Relaxed structures: R-3m CuAlO2(01-12) on R-3m AgScO2(01-12)

5 cells of CuAlO2(01-12) on 4 of AgScO2(01-12), with [20-2-1] along [2-1-10]; the film is strained by +1.8% and −2.5% in the plane and +0.7% along its normal. The learned potential PET-MAD placed the film on the substrate, for up to three pairs of terminations. DFT then relaxed up to 6 Å on each side of the interface, with the rest of the substrate held and the rest of the film rigid, and the same atoms of each slab alone.

The interface (28 Ag, 40 Al, 40 Cu, 136 O and 28 Sc atoms), relaxed in r2SCAN+rVV10:
272
Lattice="6.3988 0 0 0 12.9208 0 0 0 50.4" pbc="T T F"
O 3.198 3.623 7.035
O 6.398 3.623 7.035
O 3.198 10.083 7.035
O 6.398 10.083 7.035
Ag 3.199 1.649 7.615
Ag 6.398 1.649 7.615
Sc 1.601 4.682 7.625
Sc 4.8 4.682 7.625
Ag 3.199 8.11 7.615
Ag 6.398 8.11 7.615
Sc 1.601 11.142 7.625
Sc 4.8 11.142 7.625
O 0 6.079 8.06
O 3.2 6.079 8.06
O 0 12.54 8.06
O 3.2 12.54 8.06
O 1.6 4.469 9.639
O 4.8 4.469 9.639
O 1.6 10.929 9.639
O 4.8 10.929 9.639
Sc 0 5.757 10.144
Sc 3.199 5.757 10.144
Sc 0 12.217 10.144
Sc 3.199 12.217 10.144
Ag 1.601 2.486 10.221
Ag 4.8 2.486 10.221
Ag 1.601 8.946 10.221
Ag 4.8 8.946 10.221
O 1.601 0.5 10.756
O 4.8 0.5 10.756
O 1.601 6.96 10.756
O 4.8 6.96 10.756
O 0 5.272 12.215
O 3.199 5.272 12.215
O 0 11.732 12.215
O 3.199 11.732 12.215
Sc 1.6 0.061 12.806
Sc 4.799 0.061 12.806
Ag 0 3.292 12.806
Ag 3.199 3.292 12.806
Sc 1.6 6.522 12.806
Sc 4.799 6.522 12.806
Ag 0 9.752 12.806
Ag 3.199 9.752 12.806
O 0 1.311 13.397
O 3.199 1.311 13.397
O 0 7.772 13.397
O 3.199 7.772 13.397
O 1.6 6.064 14.87
O 4.799 6.064 14.87
O 1.6 12.525 14.87
O 4.799 12.525 14.87
Sc 0 0.854 15.461
Sc 3.199 0.854 15.461
Ag 1.6 4.084 15.461
Ag 4.799 4.084 15.461
Sc 0 7.314 15.461
Sc 3.199 7.314 15.461
Ag 1.6 10.544 15.461
Ag 4.799 10.544 15.461
O 1.6 2.103 16.052
O 4.799 2.103 16.052
O 1.6 8.564 16.052
O 4.799 8.564 16.052
O 0 0.396 17.525
O 3.199 0.396 17.525
O 0 6.856 17.525
O 3.199 6.856 17.525
Sc 1.6 1.646 18.116
Sc 4.799 1.646 18.116
Ag 0 4.876 18.116
Ag 3.199 4.876 18.116
Sc 1.6 8.106 18.116
Sc 4.799 8.106 18.116
Ag 0 11.336 18.116
Ag 3.199 11.336 18.116
O 0 2.896 18.707
O 3.199 2.896 18.707
O 0 9.356 18.707
O 3.199 9.356 18.707
O 1.579 1.193 20.19
O 4.772 1.196 20.179
O 1.629 7.646 20.154
O 4.81 7.652 20.16
Ag 1.582 5.647 20.716
Ag 4.773 5.67 20.745
Sc 0.038 8.869 20.748
Sc 3.215 8.896 20.74
Sc 3.184 2.416 20.795
Sc 6.352 2.417 20.795
Ag 1.596 12.137 20.77
Ag 4.822 12.138 20.776
O 1.579 3.656 21.327
O 4.854 10.14 21.31
O 1.616 10.158 21.331
O 4.737 3.705 21.39
O 6.315 1.983 22.833
O 0.072 8.457 22.767
O 3.234 8.466 22.784
O 3.199 2.082 22.93
Ag 3.074 6.407 23.154
Ag 3.245 0.063 23.349
Sc 1.494 3.283 23.329
Ag 6.378 6.505 23.296
Sc 4.816 9.716 23.294
Sc 1.704 9.762 23.385
Ag 0.062 12.792 23.443
Sc 4.762 3.446 23.462
O 6.398 4.536 23.7
O 3.315 10.993 23.733
O 2.873 4.538 24.164
O 6.377 10.562 24.254
O 2.031 9.406 25.538
O 3.358 6.89 25.618
O 5.861 1.717 25.662
O 4.709 4.141 25.707
O 0.825 12.219 25.829
Al 3.092 5.063 25.979
Cu 4.923 7.667 26.123
Cu 3.586 10.302 26.138
Al 0.452 10.39 26.06
Cu 6.248 5.027 26.171
Al 1.851 7.723 26.243
Cu 2.382 0.021 26.29
Cu 1.052 2.46 26.252
Al 5.685 0.029 26.357
Al 4.411 2.535 26.408
O 1.393 5.903 26.619
O 0.085 8.478 26.626
O 2.66 3.236 26.699
O 5.163 11.14 26.694
O 3.97 0.748 26.773
O 3.442 5.295 27.953
O 2.156 7.909 28.029
O 0.857 10.473 27.965
O 5.987 0.166 28.148
O 4.728 2.725 28.162
Al 1.814 6.1 28.512
Cu 5.008 6.09 28.506
Al 0.494 8.695 28.516
Cu 2.419 11.258 28.548
Al 4.335 0.924 28.639
Al 3.07 3.554 28.564
Cu 6.284 3.554 28.626
Cu 3.712 8.713 28.564
Al 5.625 11.259 28.554
Cu 1.155 0.944 28.661
O 2.717 1.748 29.134
O 1.454 4.335 29.105
O 0.161 6.901 29.081
O 5.275 9.49 29.101
O 3.975 12.059 29.128
O 4.8 1.159 30.431
O 3.523 3.759 30.403
O 2.249 6.336 30.377
O 0.964 8.921 30.377
O 6.086 11.496 30.392
Al 3.169 1.963 30.943
Cu 6.37 1.962 30.941
Al 1.889 4.547 30.943
Cu 5.09 4.546 30.941
Al 0.61 7.131 30.943
Cu 3.81 7.13 30.941
Cu 2.53 9.714 30.941
Al 5.729 9.716 30.943
Cu 1.25 12.298 30.941
Al 4.449 12.3 30.943
O 2.807 0.162 31.484
O 1.527 2.746 31.484
O 0.247 5.331 31.484
O 5.366 7.915 31.484
O 4.087 10.499 31.484
O 3.576 2.168 32.778
O 2.297 4.753 32.778
O 1.017 7.337 32.778
O 6.136 9.921 32.778
O 4.856 12.505 32.778
Cu 0.016 0.369 33.315
Al 3.215 0.371 33.318
Al 1.935 2.955 33.318
Cu 5.135 2.954 33.315
Al 0.655 5.539 33.318
Cu 3.855 5.538 33.315
Cu 2.576 8.122 33.315
Al 5.774 8.123 33.318
Cu 1.296 10.706 33.315
Al 4.494 10.707 33.318
O 1.572 1.154 33.858
O 0.293 3.738 33.858
O 5.412 6.322 33.858
O 4.132 8.907 33.858
O 2.852 11.491 33.858
O 3.622 0.576 35.152
O 2.342 3.16 35.152
O 1.062 5.745 35.152
O 6.181 8.329 35.152
O 4.902 10.913 35.152
Al 1.98 1.363 35.692
Cu 5.18 1.361 35.689
Al 0.7 3.947 35.692
Cu 3.901 3.946 35.689
Cu 2.621 6.53 35.689
Al 5.819 6.531 35.692
Cu 1.341 9.114 35.689
Al 4.54 9.115 35.692
Cu 0.061 11.698 35.689
Al 3.26 11.699 35.692
O 0.338 2.146 36.232
O 5.457 4.73 36.232
O 4.177 7.314 36.232
O 2.897 9.899 36.232
O 1.618 12.483 36.232
O 2.387 1.568 37.526
O 1.107 4.152 37.526
O 6.226 6.737 37.526
O 4.947 9.321 37.526
O 3.667 11.905 37.526
Al 0.746 2.355 38.066
Cu 3.946 2.353 38.064
Cu 2.666 4.937 38.064
Al 5.865 4.939 38.066
Cu 1.386 7.522 38.064
Al 4.585 7.523 38.066
Cu 0.107 10.106 38.064
Al 3.305 10.107 38.066
Al 2.025 12.691 38.066
Cu 5.226 12.69 38.064
O 0.39 0.568 38.609
O 5.509 3.152 38.609
O 4.23 5.736 38.609
O 2.95 8.32 38.609
O 1.67 10.904 38.609
O 1.187 2.575 39.898
O 6.306 5.159 39.898
O 5.026 7.743 39.898
O 3.747 10.327 39.898
O 2.467 12.911 39.898
Cu 4.025 0.783 40.416
Cu 2.745 3.368 40.416
Cu 1.465 5.952 40.416
Cu 0.185 8.536 40.416
Cu 5.304 11.12 40.416
Al 0.843 0.794 40.451
Al 5.962 3.378 40.451
Al 4.682 5.962 40.451
Al 3.402 8.546 40.451
Al 2.122 11.13 40.451
O 5.586 1.582 40.938
O 4.306 4.166 40.938
O 3.027 6.75 40.938
O 1.747 9.334 40.938
O 0.467 11.919 40.938
O 1.231 0.987 42.347
O 6.35 3.571 42.347
O 5.07 6.155 42.347
O 3.79 8.739 42.347
O 2.511 11.323 42.347
Al 5.857 1.712 42.757
Cu 2.825 1.797 42.826
Al 4.577 4.296 42.757
Cu 1.545 4.381 42.826
Al 3.298 6.88 42.757
Cu 0.265 6.965 42.826
Al 2.018 9.464 42.757
Cu 5.384 9.55 42.826
Al 0.738 12.049 42.757
Cu 4.104 12.134 42.826
O 5.67 0.01 43.368
O 4.39 2.594 43.368
O 3.11 5.178 43.368
O 1.831 7.763 43.368
O 0.551 10.347 43.368

The strained slab of R-3m CuAlO2(01-12) alone (40 Al, 40 Cu and 80 O atoms), relaxed in r2SCAN+rVV10:
160
Lattice="6.3988 0 0 0 12.9208 0 0 0 32" pbc="T T F"
O 5.887 1.726 7.137
O 4.607 4.31 7.137
O 3.327 6.894 7.137
O 2.047 9.478 7.137
O 0.767 12.062 7.137
Cu 1.05 2.519 7.694
Cu 6.169 5.103 7.694
Cu 4.889 7.687 7.695
Cu 3.61 10.271 7.694
Cu 2.329 12.855 7.694
Al 5.703 0.025 7.75
Al 4.423 2.609 7.751
Al 3.144 5.193 7.75
Al 1.864 7.777 7.75
Al 0.584 10.361 7.75
O 3.924 0.748 8.157
O 2.644 3.332 8.157
O 1.365 5.916 8.157
O 0.085 8.501 8.158
O 5.204 11.085 8.157
O 5.975 0.156 9.562
O 4.695 2.74 9.562
O 3.415 5.325 9.562
O 2.135 7.909 9.562
O 0.855 10.493 9.561
Al 4.319 0.944 10.051
Cu 1.138 0.952 10.089
Al 3.039 3.528 10.051
Cu 6.257 3.536 10.089
Al 1.759 6.112 10.051
Cu 4.977 6.121 10.089
Al 0.479 8.697 10.051
Cu 3.697 8.705 10.089
Cu 2.417 11.289 10.089
Al 5.598 11.281 10.051
O 2.697 1.748 10.604
O 1.417 4.332 10.604
O 0.137 6.917 10.604
O 5.256 9.501 10.604
O 3.976 12.085 10.604
O 4.779 1.173 11.89
O 3.499 3.757 11.89
O 2.22 6.341 11.89
O 0.94 8.925 11.89
O 6.059 11.51 11.89
Al 3.145 1.971 12.439
Cu 6.345 1.969 12.437
Al 1.865 4.555 12.439
Cu 5.065 4.554 12.437
Al 0.585 7.139 12.439
Cu 3.785 7.138 12.437
Cu 2.506 9.722 12.437
Al 5.704 9.723 12.439
Cu 1.226 12.306 12.437
Al 4.424 12.307 12.439
O 2.782 0.17 12.979
O 1.503 2.754 12.979
O 0.223 5.338 12.979
O 5.342 7.923 12.979
O 4.062 10.507 12.979
O 3.552 2.176 14.274
O 2.272 4.761 14.274
O 0.992 7.345 14.274
O 6.111 9.929 14.274
O 4.832 12.513 14.274
Al 3.19 0.379 14.813
Cu 6.39 0.377 14.811
Al 1.91 2.963 14.813
Cu 5.111 2.961 14.811
Al 0.63 5.547 14.813
Cu 3.831 5.545 14.811
Cu 2.551 8.13 14.811
Al 5.749 8.131 14.813
Cu 1.271 10.714 14.811
Al 4.47 10.715 14.813
O 1.548 1.162 15.354
O 0.268 3.746 15.354
O 5.387 6.33 15.354
O 4.107 8.915 15.354
O 2.828 11.499 15.354
O 3.597 0.584 16.648
O 2.317 3.168 16.648
O 1.038 5.752 16.648
O 6.157 8.337 16.648
O 4.877 10.921 16.648
Al 1.955 1.371 17.188
Cu 5.156 1.369 17.185
Al 0.676 3.955 17.188
Cu 3.876 3.953 17.185
Cu 2.596 6.537 17.185
Al 5.795 6.539 17.188
Cu 1.317 9.122 17.185
Al 4.515 9.123 17.188
Cu 0.037 11.706 17.185
Al 3.235 11.707 17.188
O 0.313 2.154 17.728
O 5.432 4.738 17.728
O 4.153 7.322 17.728
O 2.873 9.906 17.728
O 1.593 12.491 17.728
O 2.363 1.576 19.022
O 1.083 4.16 19.022
O 6.202 6.744 19.022
O 4.922 9.329 19.022
O 3.642 11.913 19.022
Al 0.721 2.362 19.562
Cu 3.921 2.361 19.559
Cu 2.642 4.945 19.559
Al 5.84 4.947 19.562
Cu 1.362 7.529 19.559
Al 4.56 7.531 19.562
Cu 0.082 10.114 19.559
Al 3.28 10.115 19.562
Al 2.001 12.699 19.562
Cu 5.201 12.698 19.559
O 0.366 0.576 20.105
O 5.485 3.16 20.105
O 4.205 5.744 20.105
O 2.925 8.328 20.105
O 1.645 10.912 20.105
O 1.163 2.582 21.394
O 6.282 5.166 21.394
O 5.002 7.751 21.394
O 3.722 10.335 21.394
O 2.442 12.919 21.394
Al 0.818 0.801 21.947
Cu 4 0.791 21.912
Cu 2.72 3.376 21.912
Al 5.937 3.386 21.947
Cu 1.44 5.96 21.912
Al 4.657 5.97 21.947
Cu 0.161 8.544 21.912
Al 3.378 8.554 21.947
Al 2.098 11.138 21.947
Cu 5.28 11.128 21.912
O 5.561 1.59 22.433
O 4.282 4.174 22.433
O 3.002 6.758 22.433
O 1.722 9.342 22.433
O 0.443 11.926 22.433
O 1.206 0.995 23.843
O 6.325 3.579 23.843
O 5.046 6.163 23.843
O 3.766 8.747 23.843
O 2.486 11.331 23.843
Al 5.832 1.72 24.253
Cu 2.8 1.805 24.322
Al 4.553 4.304 24.253
Cu 1.52 4.389 24.322
Al 3.273 6.888 24.253
Cu 0.241 6.973 24.322
Al 1.993 9.472 24.253
Cu 5.36 9.557 24.322
Al 0.714 12.056 24.253
Cu 4.08 12.142 24.322
O 5.645 0.018 24.864
O 4.366 2.602 24.864
O 3.086 5.186 24.864
O 1.806 7.771 24.864
O 0.526 10.355 24.864
